Relaxed structures from a DFT study of Pt on Ga's site in GaN (P63mc)

They can include metastable forms and reference structures, such as a clean host or a free molecule. Learned potentials proposed many of the starting structures, and made any amorphous part.

A periodic cell (Ga149N150Pt, charge +1, net moment 2 μB), relaxed in DD-r2SCAN (18.4% exact exchange):
300
Lattice="15.8551 0 0 -7.9275 13.7309 0 0 0 15.4707" pbc="T T T"
Ga 6.358 1.835 0.001
Ga 9.495 1.835 0.001
Ga 3.246 1.861 0.02
Ga 12.608 1.861 0.02
Ga -1.618 4.606 0.002
Ga 1.617 4.606 0.002
Ga 4.77 4.59 -0.001
Ga 7.927 4.583 -0.001
Ga 11.084 4.59 -0.001
Ga -3.178 7.331 -0.001
Ga 3.177 7.331 -0.001
Ga 6.344 7.327 -0.001
Ga 9.509 7.327 -0.001
Ga -4.751 10.058 0.001
Ga 4.749 10.058 0.001
Ga 7.927 10.063 0.001
Ga -6.322 12.765 0.019
Ga -3.161 12.812 0.002
Ga -0.001 12.814 -0.001
Ga 3.16 12.812 0.002
Ga 6.321 12.765 0.019
N -0.001 1.797 1.937
N 6.345 1.833 1.945
N 9.509 1.833 1.945
N -1.591 4.574 1.94
N 1.59 4.574 1.94
N 4.757 4.578 1.944
N 7.927 4.579 1.943
N 11.097 4.578 1.944
N -3.173 7.321 1.943
N -0.001 7.32 1.942
N 3.171 7.321 1.943
N 6.342 7.324 1.943
N 9.512 7.324 1.943
N -4.755 10.064 1.945
N -1.586 10.067 1.943
N 1.585 10.067 1.943
N 4.754 10.064 1.945
N 7.927 10.069 1.945
N -3.17 12.815 1.946
N -0.001 12.816 1.944
N 3.169 12.815 1.946
N 3.182 1.833 1.952
N 12.671 1.833 1.952
N -6.337 12.8 1.951
N 6.336 12.8 1.951
Ga 1.631 0.884 2.587
Ga 4.772 0.91 2.588
Ga 7.927 0.914 2.582
Ga 11.082 0.91 2.588
Ga 14.223 0.884 2.587
Ga -0.001 3.692 2.566
Ga 3.178 3.666 2.588
Ga 6.344 3.664 2.58
Ga 9.509 3.664 2.58
Ga 12.675 3.666 2.588
Ga -1.588 6.414 2.579
Ga 1.587 6.414 2.579
Ga 4.758 6.41 2.579
Ga 7.927 6.409 2.579
Ga 11.095 6.41 2.579
Ga -3.169 9.151 2.58
Ga -0.001 9.153 2.577
Ga 3.167 9.151 2.58
Ga 6.341 9.151 2.581
Ga 9.513 9.151 2.581
Ga -4.744 11.887 2.587
Ga -1.582 11.897 2.579
Ga 1.581 11.897 2.579
Ga 4.742 11.887 2.587
Ga 7.927 11.89 2.59
N 1.583 0.914 4.518
N 4.757 0.914 4.527
N 7.927 0.914 4.524
N 11.097 0.914 4.527
N 14.27 0.914 4.518
N -0.001 3.649 4.504
N 3.171 3.66 4.526
N 6.342 3.661 4.523
N 9.512 3.661 4.523
N 12.683 3.66 4.526
N -1.585 6.403 4.521
N 1.584 6.403 4.521
N 4.756 6.407 4.522
N 7.927 6.408 4.522
N 11.098 6.407 4.522
N -3.171 9.152 4.523
N -0.001 9.152 4.521
N 3.169 9.152 4.523
N 6.341 9.154 4.524
N 9.512 9.154 4.524
N -4.756 11.899 4.527
N -1.586 11.898 4.523
N 1.584 11.898 4.523
N 4.754 11.899 4.527
N 7.927 11.9 4.529
Ga -0.001 1.826 5.162
Ga 3.175 1.831 5.161
Ga 6.344 1.832 5.16
Ga 9.51 1.832 5.16
Ga 12.678 1.831 5.161
Ga -1.587 4.575 5.156
Ga 1.586 4.575 5.156
Ga 4.76 4.579 5.158
Ga 7.927 4.578 5.157
Ga 11.094 4.579 5.158
Ga -3.172 7.322 5.157
Ga -0.001 7.323 5.156
Ga 3.171 7.322 5.157
Ga 6.342 7.323 5.157
Ga 9.512 7.323 5.157
Ga -4.756 10.065 5.16
Ga -1.585 10.068 5.157
Ga 1.584 10.068 5.157
Ga 4.755 10.065 5.16
Ga 7.927 10.065 5.161
Ga -6.341 12.809 5.164
Ga -3.168 12.812 5.161
Ga -0.001 12.814 5.158
Ga 3.167 12.812 5.161
Ga 6.34 12.809 5.164
N -0.001 1.829 7.103
N 3.168 1.829 7.104
N 6.342 1.831 7.102
N 9.512 1.831 7.102
N 12.685 1.829 7.104
N -1.583 4.574 7.099
N 1.581 4.574 7.099
N 4.756 4.577 7.101
N 7.927 4.578 7.101
N 11.098 4.577 7.101
N -3.171 7.322 7.1
N -0.001 7.323 7.098
N 3.17 7.322 7.1
N 6.341 7.324 7.101
N 9.512 7.324 7.101
N -4.757 10.069 7.103
N -1.586 10.069 7.101
N 1.584 10.069 7.101
N 4.756 10.069 7.103
N 7.927 10.07 7.104
N -6.343 12.818 7.106
N -3.171 12.815 7.103
N -0.001 12.815 7.102
N 3.17 12.815 7.103
N 6.341 12.818 7.106
Ga 1.585 0.915 7.742
Ga 4.759 0.914 7.734
Ga 7.927 0.915 7.735
Ga 11.095 0.914 7.734
Ga 14.268 0.915 7.742
Ga -0.001 3.66 7.74
Ga 3.172 3.663 7.731
Ga 6.343 3.663 7.734
Ga 9.511 3.663 7.734
Ga 12.681 3.663 7.731
Ga -1.586 6.409 7.73
Ga 1.584 6.409 7.73
Ga 4.757 6.409 7.734
Ga 7.927 6.409 7.734
Ga 11.097 6.409 7.734
Ga -3.171 9.153 7.734
Ga -0.001 9.154 7.734
Ga 3.169 9.153 7.734
Ga 6.341 9.153 7.736
Ga 9.513 9.153 7.736
Ga -4.755 11.899 7.736
Ga -1.585 11.899 7.735
Ga 1.583 11.899 7.735
Ga 4.753 11.899 7.736
Ga 7.927 11.899 7.737
N 1.584 0.918 9.693
N 4.758 0.916 9.679
N 7.927 0.915 9.678
N 11.096 0.916 9.679
N 14.27 0.918 9.693
N -0.001 3.659 9.691
N 3.173 3.664 9.676
N 6.342 3.663 9.678
N 9.512 3.663 9.678
N 12.681 3.664 9.676
N -1.586 6.41 9.675
N 1.585 6.41 9.675
N 4.757 6.41 9.678
N 7.927 6.41 9.679
N 11.097 6.41 9.678
N -3.171 9.155 9.678
N -0.001 9.154 9.678
N 3.17 9.155 9.678
N 6.342 9.156 9.68
N 9.512 9.156 9.68
N -4.757 11.901 9.681
N -1.586 11.9 9.68
N 1.585 11.9 9.68
N 4.755 11.901 9.681
N 7.927 11.902 9.684
Ga -0.001 1.831 10.321
Ga 3.179 1.836 10.305
Ga 6.344 1.833 10.31
Ga 9.509 1.833 10.31
Ga 12.674 1.836 10.305
Ga -1.593 4.583 10.303
Ga 1.592 4.583 10.303
Ga 4.76 4.581 10.31
Ga 7.927 4.58 10.311
Ga 11.094 4.581 10.31
Ga -3.173 7.325 10.309
Ga -0.001 7.325 10.309
Ga 3.172 7.325 10.309
Ga 6.342 7.325 10.311
Ga 9.511 7.325 10.311
Ga -4.756 10.068 10.311
Ga -1.586 10.07 10.311
Ga 1.584 10.07 10.311
Ga 4.755 10.068 10.311
Ga 7.927 10.068 10.313
Ga -6.34 12.811 10.311
Ga -3.169 12.815 10.312
Ga -0.001 12.816 10.312
Ga 3.168 12.815 10.312
Ga 6.339 12.811 10.311
N -1.596 4.584 12.249
N 1.595 4.584 12.249
N -0.001 1.83 12.308
N 3.183 1.838 12.255
N 6.345 1.835 12.255
N 9.509 1.835 12.255
N 12.671 1.838 12.255
N 4.76 4.581 12.256
N 7.927 4.581 12.256
N 11.094 4.581 12.256
N -3.174 7.326 12.254
N -0.001 7.323 12.255
N 3.173 7.326 12.254
N 6.343 7.327 12.256
N 9.511 7.327 12.256
N -4.757 10.069 12.256
N -1.586 10.07 12.256
N 1.585 10.07 12.256
N 4.756 10.069 12.256
N 7.927 10.075 12.26
N -6.34 12.814 12.264
N -3.17 12.817 12.259
N -0.001 12.817 12.257
N 3.169 12.817 12.259
N 6.338 12.814 12.264
Ga 1.618 0.91 12.859
Ga 4.77 0.915 12.888
Ga 7.927 0.916 12.887
Ga 11.084 0.915 12.888
Ga 14.236 0.91 12.859
Ga -0.001 3.696 12.855
Ga 3.179 3.67 12.887
Ga 6.345 3.665 12.889
Ga 9.509 3.665 12.889
Ga 12.675 3.67 12.887
Ga -1.59 6.418 12.886
Ga 1.589 6.418 12.886
Ga 4.759 6.413 12.888
Ga 7.927 6.411 12.889
Ga 11.095 6.413 12.888
Ga -3.171 9.155 12.888
Ga -0.001 9.156 12.889
Ga 3.169 9.155 12.888
Ga 6.341 9.155 12.89
Ga 9.513 9.155 12.89
Ga -4.748 11.894 12.89
Ga -1.583 11.899 12.89
Ga 1.582 11.899 12.89
Ga 4.747 11.894 12.89
Ga 7.927 11.9 12.893
N 1.719 0.868 14.84
N 4.782 0.913 14.835
N 7.927 0.913 14.833
N 11.072 0.913 14.835
N 14.135 0.868 14.84
N 3.18 3.67 14.835
N 6.344 3.664 14.835
N 9.509 3.664 14.835
N 12.674 3.67 14.835
N -0.001 3.783 14.799
N -1.593 6.423 14.832
N 1.592 6.423 14.832
N 4.759 6.414 14.834
N 7.927 6.411 14.835
N 11.095 6.414 14.834
N -3.169 9.155 14.833
N -0.001 9.155 14.834
N 3.168 9.155 14.833
N 6.341 9.158 14.836
N 9.512 9.158 14.836
N -4.742 11.887 14.836
N -1.583 11.898 14.835
N 1.582 11.898 14.835
N 4.741 11.887 14.836
N 7.927 11.909 14.841
Pt -0.001 1.758 15.419
Ga -0.001 7.328 15.468
Ga -1.584 10.069 15.469
Ga 1.583 10.069 15.469

A periodic cell (Ga149N150Pt, net moment 3 μB), relaxed in DD-r2SCAN (18.4% exact exchange):
300
Lattice="15.8551 0 0 -7.9275 13.7309 0 0 0 15.4707" pbc="T T T"
Pt -0.001 1.831 0.013
Ga 3.2 1.835 0.004
Ga 6.35 1.832 0
Ga 9.504 1.832 0
Ga 12.654 1.835 0.004
Ga -1.605 4.601 0.004
Ga 1.603 4.6 0.004
Ga 4.759 4.579 -0.001
Ga 7.927 4.579 -0.001
Ga 11.094 4.579 -0.001
Ga -3.177 7.33 0
Ga 3.176 7.33 0
Ga 6.343 7.322 -0.001
Ga 9.511 7.322 -0.001
Ga -4.754 10.061 0
Ga 4.753 10.061 0
Ga 7.927 10.065 -0.001
Ga -6.332 12.788 0.004
Ga 6.33 12.788 0.004
N 3.174 1.83 1.947
N 6.344 1.832 1.945
N 9.51 1.832 1.945
N 12.68 1.83 1.947
N -1.587 4.581 1.947
N 1.586 4.581 1.947
N 4.755 4.577 1.944
N 7.927 4.578 1.944
N 11.099 4.577 1.944
N -3.174 7.325 1.945
N -0.001 7.324 1.944
N 3.172 7.325 1.945
N 6.342 7.323 1.944
N 9.512 7.323 1.944
N -4.757 10.067 1.945
N -1.586 10.069 1.944
N 1.585 10.069 1.944
N 4.756 10.067 1.945
N 7.927 10.07 1.944
N -6.34 12.813 1.947
N -3.171 12.815 1.944
N -0.001 12.816 1.944
N 3.17 12.815 1.944
N 6.339 12.813 1.947
N -0.001 1.831 2.107
Ga 1.606 0.903 2.606
Ga 4.761 0.915 2.58
Ga 7.927 0.915 2.579
Ga 11.093 0.915 2.58
Ga 14.248 0.903 2.606
Ga -0.001 3.686 2.606
Ga 3.169 3.661 2.581
Ga 6.342 3.662 2.578
Ga 9.512 3.662 2.578
Ga 12.684 3.661 2.581
Ga -1.588 6.413 2.58
Ga 1.586 6.413 2.58
Ga 4.757 6.408 2.578
Ga 7.927 6.408 2.578
Ga 11.097 6.408 2.578
Ga -3.171 9.154 2.579
Ga -0.001 9.155 2.577
Ga 3.17 9.154 2.579
Ga 6.342 9.153 2.578
Ga 9.512 9.153 2.578
Ga -4.754 11.896 2.58
Ga -1.585 11.9 2.577
Ga 1.584 11.9 2.577
Ga 4.753 11.896 2.58
Ga 7.927 11.901 2.581
N 1.595 0.909 4.547
N 4.758 0.915 4.524
N 7.927 0.915 4.523
N 11.095 0.915 4.524
N 14.258 0.909 4.547
N -0.001 3.674 4.547
N 3.17 3.662 4.526
N 6.342 3.662 4.522
N 9.512 3.662 4.522
N 12.683 3.662 4.526
N -1.587 6.41 4.524
N 1.586 6.41 4.524
N 4.756 6.408 4.522
N 7.927 6.408 4.523
N 11.097 6.408 4.522
N -3.171 9.154 4.523
N -0.001 9.155 4.522
N 3.17 9.154 4.523
N 6.341 9.153 4.522
N 9.512 9.153 4.522
N -4.756 11.898 4.524
N -1.586 11.9 4.522
N 1.584 11.9 4.522
N 4.754 11.898 4.524
N 7.927 11.9 4.526
Ga -0.001 1.831 5.154
Ga 3.177 1.832 5.165
Ga 6.343 1.831 5.157
Ga 9.511 1.831 5.157
Ga 12.677 1.832 5.165
Ga -1.59 4.582 5.165
Ga 1.589 4.582 5.165
Ga 4.757 4.578 5.156
Ga 7.927 4.577 5.156
Ga 11.096 4.578 5.156
Ga -3.173 7.324 5.157
Ga -0.001 7.325 5.156
Ga 3.172 7.324 5.157
Ga 6.342 7.323 5.156
Ga 9.512 7.323 5.156
Ga -4.757 10.068 5.157
Ga -1.586 10.07 5.156
Ga 1.584 10.07 5.156
Ga 4.755 10.068 5.157
Ga 7.927 10.068 5.156
Ga -6.34 12.81 5.165
Ga -3.17 12.815 5.156
Ga -0.001 12.815 5.156
Ga 3.169 12.815 5.156
Ga 6.339 12.81 5.165
N -0.001 1.831 7.102
N 3.174 1.832 7.107
N 6.343 1.831 7.101
N 9.511 1.831 7.101
N 12.68 1.832 7.107
N -1.589 4.579 7.107
N 1.587 4.579 7.107
N 4.758 4.578 7.1
N 7.927 4.577 7.101
N 11.096 4.578 7.1
N -3.173 7.324 7.101
N -0.001 7.325 7.1
N 3.171 7.324 7.101
N 6.342 7.323 7.101
N 9.512 7.323 7.101
N -4.757 10.068 7.101
N -1.586 10.07 7.101
N 1.585 10.07 7.101
N 4.756 10.068 7.101
N 7.927 10.067 7.1
N -6.342 12.812 7.107
N -3.171 12.815 7.1
N -0.001 12.815 7.101
N 3.169 12.815 7.1
N 6.341 12.812 7.107
Ga 1.585 0.915 7.733
Ga 4.759 0.914 7.735
Ga 7.927 0.915 7.734
Ga 11.095 0.914 7.735
Ga 14.269 0.915 7.733
Ga -0.001 3.662 7.733
Ga 3.174 3.664 7.734
Ga 6.342 3.662 7.734
Ga 9.512 3.662 7.734
Ga 12.68 3.664 7.734
Ga -1.587 6.411 7.735
Ga 1.585 6.411 7.735
Ga 4.757 6.408 7.734
Ga 7.927 6.408 7.735
Ga 11.097 6.408 7.734
Ga -3.171 9.154 7.734
Ga -0.001 9.155 7.735
Ga 3.17 9.154 7.734
Ga 6.341 9.153 7.734
Ga 9.512 9.153 7.734
Ga -4.754 11.898 7.735
Ga -1.586 11.9 7.735
Ga 1.584 11.9 7.735
Ga 4.753 11.898 7.735
Ga 7.927 11.896 7.734
N 1.586 0.915 9.679
N 4.76 0.914 9.677
N 7.927 0.915 9.679
N 11.094 0.914 9.677
N 14.268 0.915 9.679
N -0.001 3.663 9.679
N 3.174 3.664 9.675
N 6.342 3.662 9.679
N 9.512 3.662 9.679
N 12.68 3.664 9.675
N -1.586 6.412 9.677
N 1.585 6.412 9.677
N 4.756 6.408 9.679
N 7.927 6.408 9.679
N 11.097 6.408 9.679
N -3.171 9.154 9.679
N -0.001 9.155 9.679
N 3.17 9.154 9.679
N 6.341 9.153 9.679
N 9.512 9.153 9.679
N -4.754 11.898 9.677
N -1.586 11.9 9.679
N 1.584 11.9 9.679
N 4.752 11.898 9.677
N 7.927 11.896 9.675
Ga -0.001 1.831 10.307
Ga 3.176 1.833 10.303
Ga 6.343 1.831 10.312
Ga 9.511 1.831 10.312
Ga 12.678 1.833 10.303
Ga -1.591 4.581 10.303
Ga 1.589 4.581 10.303
Ga 4.758 4.578 10.313
Ga 7.927 4.577 10.313
Ga 11.096 4.578 10.313
Ga -3.173 7.324 10.312
Ga -0.001 7.324 10.313
Ga 3.171 7.324 10.312
Ga 6.342 7.323 10.313
Ga 9.512 7.323 10.313
Ga -4.757 10.068 10.312
Ga -1.586 10.069 10.313
Ga 1.585 10.069 10.313
Ga 4.755 10.068 10.312
Ga 7.927 10.067 10.313
Ga -6.342 12.81 10.303
Ga -3.171 12.815 10.313
Ga -0.001 12.816 10.313
Ga 3.169 12.815 10.313
Ga 6.341 12.81 10.303
N 3.18 1.836 12.244
N 12.674 1.836 12.244
N -1.596 4.583 12.244
N 1.594 4.583 12.244
N -6.342 12.805 12.244
N 6.341 12.805 12.244
N -0.001 1.831 12.26
N 6.344 1.832 12.256
N 9.51 1.832 12.256
N 4.758 4.578 12.258
N 7.927 4.578 12.257
N 11.096 4.578 12.258
N -3.174 7.325 12.256
N -0.001 7.323 12.258
N 3.172 7.325 12.256
N 6.342 7.323 12.257
N 9.512 7.323 12.257
N -4.757 10.067 12.256
N -1.586 10.069 12.258
N 1.585 10.069 12.257
N 4.756 10.067 12.256
N 7.927 10.067 12.258
N -3.172 12.816 12.258
N -0.001 12.816 12.258
N 3.17 12.816 12.258
Ga 1.6 0.907 12.859
Ga 4.759 0.916 12.89
Ga 7.927 0.915 12.89
Ga 11.095 0.916 12.89
Ga 14.254 0.907 12.859
Ga -0.001 3.679 12.858
Ga 3.171 3.662 12.887
Ga 6.342 3.662 12.891
Ga 9.511 3.662 12.891
Ga 12.682 3.662 12.887
Ga -1.589 6.41 12.89
Ga 1.587 6.41 12.89
Ga 4.756 6.409 12.891
Ga 7.927 6.408 12.891
Ga 11.097 6.409 12.891
Ga -3.172 9.154 12.89
Ga -0.001 9.154 12.892
Ga 3.17 9.154 12.89
Ga 6.341 9.153 12.891
Ga 9.513 9.153 12.891
Ga -4.756 11.897 12.89
Ga -1.586 11.9 12.892
Ga 1.585 11.9 12.892
Ga 4.755 11.897 12.89
Ga 7.927 11.899 12.887
N 1.709 0.844 14.783
N 14.145 0.844 14.783
N 4.777 0.914 14.835
N 7.927 0.914 14.835
N 11.077 0.914 14.835
N 3.173 3.663 14.835
N 6.343 3.663 14.836
N 9.51 3.663 14.836
N 12.681 3.663 14.835
N -0.001 3.805 14.783
N -1.596 6.427 14.835
N 1.594 6.427 14.835
N 4.758 6.409 14.836
N 7.927 6.408 14.836
N 11.096 6.409 14.836
N -3.17 9.155 14.835
N -0.001 9.156 14.836
N 3.169 9.155 14.835
N 6.341 9.152 14.836
N 9.512 9.152 14.836
N -4.745 11.883 14.835
N -1.584 11.899 14.836
N 1.583 11.899 14.836
N 4.744 11.883 14.835
N 7.927 11.897 14.835
Ga -0.001 7.326 15.468
Ga -1.586 10.07 15.469
Ga 1.584 10.07 15.469
Ga -3.169 12.814 15.468
Ga -0.001 12.815 15.469
Ga 3.168 12.814 15.468

A periodic cell (Ga149N150Pt, charge -1, net moment 2 μB), relaxed in DD-r2SCAN (18.4% exact exchange):
300
Lattice="15.8551 0 0 -7.9275 13.7309 0 0 0 15.4707" pbc="T T T"
Ga 7.927 4.577 -0.001
Ga 6.342 7.323 -0.001
Ga 9.512 7.323 -0.001
Pt 0 1.83 0.281
N 3.175 1.826 1.945
N 6.345 1.832 1.944
N 9.509 1.832 1.944
N 12.678 1.826 1.945
N -1.585 4.584 1.945
N 1.583 4.584 1.945
N 4.753 4.576 1.945
N 7.927 4.578 1.945
N 11.1 4.576 1.945
N -3.175 7.326 1.944
N -0.001 7.325 1.943
N 3.174 7.326 1.944
N 6.342 7.323 1.945
N 9.512 7.323 1.945
N -4.757 10.065 1.944
N -1.586 10.069 1.944
N 1.585 10.069 1.944
N 4.755 10.065 1.944
N 7.927 10.072 1.945
N -6.336 12.814 1.945
N -3.17 12.815 1.943
N -0.001 12.816 1.944
N 3.169 12.815 1.943
N 6.335 12.814 1.945
N -0.001 1.831 2.359
Ga 1.617 0.897 2.633
Ga 4.759 0.917 2.573
Ga 7.927 0.916 2.576
Ga 11.095 0.917 2.573
Ga 14.237 0.897 2.633
Ga -0.001 3.699 2.633
Ga 3.161 3.656 2.574
Ga 6.34 3.662 2.575
Ga 9.514 3.662 2.575
Ga 12.692 3.656 2.574
Ga -1.589 6.41 2.573
Ga 1.587 6.41 2.573
Ga 4.755 6.406 2.575
Ga 7.927 6.408 2.577
Ga 11.098 6.406 2.575
Ga -3.172 9.154 2.576
Ga -0.001 9.153 2.575
Ga 3.171 9.154 2.576
Ga 6.343 9.155 2.575
Ga 9.511 9.155 2.575
Ga -4.757 11.897 2.573
Ga -1.587 11.901 2.575
Ga 1.585 11.901 2.575
Ga 4.756 11.897 2.573
Ga 7.927 11.911 2.574
N 4.764 0.915 4.522
N 7.927 0.914 4.522
N 11.089 0.915 4.522
N 3.171 3.662 4.525
N 6.343 3.662 4.521
N 9.511 3.662 4.521
N 12.683 3.662 4.525
N -1.59 6.416 4.522
N 1.589 6.416 4.522
N 4.757 6.409 4.521
N 7.927 6.408 4.523
N 11.097 6.409 4.521
N -3.171 9.155 4.522
N -0.001 9.156 4.521
N 3.169 9.155 4.522
N 6.341 9.153 4.521
N 9.513 9.153 4.521
N -4.752 11.893 4.522
N -1.585 11.899 4.521
N 1.583 11.899 4.521
N 4.751 11.893 4.522
N 7.927 11.9 4.525
N 1.62 0.895 4.582
N 14.234 0.895 4.582
N -0.001 3.702 4.582
Ga -0.001 1.831 5.116
Ga 3.184 1.832 5.173
Ga 6.344 1.831 5.155
Ga 9.509 1.831 5.155
Ga 12.669 1.832 5.173
Ga -1.595 4.589 5.173
Ga 1.593 4.589 5.173
Ga 4.756 4.577 5.152
Ga 7.927 4.577 5.155
Ga 11.098 4.577 5.152
Ga -3.173 7.326 5.155
Ga -0.001 7.324 5.153
Ga 3.172 7.326 5.155
Ga 6.341 7.323 5.155
Ga 9.512 7.323 5.155
Ga -4.756 10.067 5.155
Ga -1.586 10.07 5.155
Ga 1.584 10.07 5.155
Ga 4.754 10.067 5.155
Ga 7.927 10.069 5.152
Ga -6.337 12.803 5.173
Ga -3.171 12.815 5.153
Ga -0.001 12.815 5.155
Ga 3.17 12.815 5.153
Ga 6.335 12.803 5.173
N -0.001 1.831 7.086
N 3.181 1.835 7.112
N 6.344 1.832 7.1
N 9.509 1.832 7.1
N 12.673 1.835 7.112
N -1.595 4.584 7.112
N 1.594 4.584 7.112
N 4.761 4.58 7.098
N 7.927 4.578 7.1
N 11.093 4.58 7.098
N -3.174 7.325 7.1
N -0.001 7.325 7.098
N 3.173 7.325 7.1
N 6.342 7.323 7.1
N 9.512 7.323 7.1
N -4.756 10.066 7.1
N -1.586 10.069 7.101
N 1.585 10.069 7.101
N 4.755 10.066 7.1
N 7.927 10.064 7.098
N -6.341 12.804 7.112
N -3.17 12.814 7.098
N -0.001 12.815 7.101
N 3.168 12.814 7.098
N 6.34 12.804 7.112
Ga 1.583 0.916 7.718
Ga 4.761 0.914 7.736
Ga 7.927 0.916 7.735
Ga 11.093 0.914 7.736
Ga 14.271 0.916 7.718
Ga -0.001 3.66 7.718
Ga 3.177 3.665 7.736
Ga 6.342 3.662 7.734
Ga 9.512 3.662 7.734
Ga 12.677 3.665 7.736
Ga -1.587 6.413 7.736
Ga 1.586 6.413 7.736
Ga 4.756 6.408 7.734
Ga 7.927 6.408 7.735
Ga 11.097 6.408 7.734
Ga -3.172 9.154 7.735
Ga -0.001 9.154 7.735
Ga 3.171 9.154 7.736
Ga 6.341 9.153 7.734
Ga 9.512 9.153 7.734
Ga -4.753 11.897 7.736
Ga -1.586 11.9 7.735
Ga 1.585 11.9 7.735
Ga 4.752 11.897 7.736
Ga 7.927 11.893 7.736
N 1.589 0.913 9.662
N 4.762 0.912 9.676
N 7.927 0.915 9.68
N 11.092 0.912 9.676
N 14.265 0.913 9.662
N -0.001 3.666 9.662
N 3.177 3.665 9.672
N 6.342 3.662 9.679
N 9.511 3.662 9.679
N 12.677 3.665 9.672
N -1.586 6.415 9.676
N 1.585 6.415 9.676
N 4.756 6.409 9.679
N 7.927 6.408 9.679
N 11.097 6.409 9.679
N -3.171 9.154 9.68
N -0.001 9.155 9.68
N 3.17 9.154 9.68
N 6.341 9.153 9.679
N 9.513 9.153 9.679
N -4.751 11.896 9.676
N -1.585 11.9 9.68
N 1.584 11.9 9.68
N 4.75 11.896 9.676
N 7.927 11.893 9.672
Ga -0.001 1.831 10.289
Ga 3.172 1.832 10.299
Ga 6.341 1.831 10.316
Ga 9.512 1.831 10.316
Ga 12.681 1.832 10.299
Ga -1.588 4.578 10.299
Ga 1.587 4.578 10.299
Ga 4.756 4.577 10.316
Ga 7.927 4.577 10.314
Ga 11.098 4.577 10.316
Ga -3.171 7.323 10.316
Ga -0.001 7.323 10.316
Ga 3.17 7.323 10.316
Ga 6.341 7.324 10.314
Ga 9.513 7.323 10.314
Ga -4.757 10.07 10.316
Ga -1.586 10.069 10.315
Ga 1.585 10.069 10.315
Ga 4.756 10.07 10.316
Ga 7.927 10.069 10.316
Ga -6.343 12.813 10.299
Ga -3.172 12.816 10.316
Ga -0.001 12.816 10.315
Ga 3.17 12.816 10.316
Ga 6.341 12.813 10.299
N -0.001 1.831 12.218
N 3.179 1.837 12.231
N 12.675 1.837 12.232
N -1.596 4.581 12.232
N 1.595 4.581 12.232
N -6.344 12.805 12.231
N 6.342 12.805 12.231
N 6.342 1.831 12.258
N 9.511 1.831 12.258
N 4.759 4.579 12.258
N 7.927 4.577 12.258
N 11.095 4.579 12.258
N -3.172 7.324 12.258
N -0.001 7.322 12.259
N 3.171 7.324 12.258
N 6.342 7.323 12.258
N 9.512 7.323 12.258
N -4.757 10.068 12.258
N -1.586 10.07 12.259
N 1.585 10.07 12.259
N 4.756 10.068 12.258
N 7.927 10.066 12.258
N -3.173 12.816 12.259
N -0.001 12.815 12.259
N 3.171 12.816 12.259
Ga 1.58 0.918 12.861
Ga 4.748 0.92 12.893
Ga 7.927 0.916 12.893
Ga 11.105 0.92 12.893
Ga 14.274 0.918 12.862
Ga -0.001 3.656 12.862
Ga 3.165 3.659 12.885
Ga 6.34 3.661 12.893
Ga 9.513 3.661 12.893
Ga 12.689 3.659 12.885
Ga -1.586 6.399 12.893
Ga 1.585 6.399 12.893
Ga 4.755 6.407 12.893
Ga 7.927 6.408 12.892
Ga 11.099 6.407 12.893
Ga -3.172 9.154 12.893
Ga -0.001 9.151 12.894
Ga 3.171 9.154 12.893
Ga 6.342 9.155 12.893
Ga 9.512 9.155 12.893
Ga -4.765 11.904 12.893
Ga -1.588 11.901 12.894
Ga 1.587 11.901 12.894
Ga 4.763 11.905 12.893
Ga 7.927 11.906 12.885
N 1.676 0.863 14.745
N 14.178 0.863 14.746
N -0.001 3.767 14.746
N 4.769 0.918 14.836
N 7.927 0.916 14.837
N 11.085 0.918 14.836
N 3.173 3.663 14.831
N 6.343 3.664 14.837
N 9.511 3.664 14.837
N 12.681 3.663 14.831
N -1.595 6.417 14.836
N 1.594 6.417 14.836
N 4.758 6.408 14.837
N 7.927 6.408 14.836
N 11.095 6.408 14.837
N -3.172 9.154 14.837
N -0.001 9.155 14.837
N 3.171 9.154 14.837
N 6.342 9.152 14.837
N 9.511 9.152 14.837
N -4.753 11.888 14.836
N -1.586 11.9 14.837
N 1.584 11.9 14.837
N 4.752 11.888 14.836
N 7.927 11.898 14.831
Ga 3.152 1.825 15.459
Ga 6.342 1.831 15.468
Ga 9.512 1.831 15.468
Ga 12.701 1.825 15.459
Ga -1.572 4.564 15.459
Ga 1.571 4.564 15.459
Ga 4.75 4.574 15.468
Ga 11.104 4.574 15.468
Ga -3.172 7.323 15.468
Ga -0.001 7.317 15.464
Ga 3.171 7.323 15.468
Ga -4.757 10.069 15.468
Ga -1.587 10.069 15.468
Ga 1.585 10.069 15.468
Ga 4.756 10.069 15.468
Ga 7.927 10.076 15.468
Ga -6.347 12.834 15.459
Ga -3.177 12.819 15.464
Ga -0.001 12.816 15.468
Ga 3.176 12.819 15.464
Ga 6.345 12.834 15.459
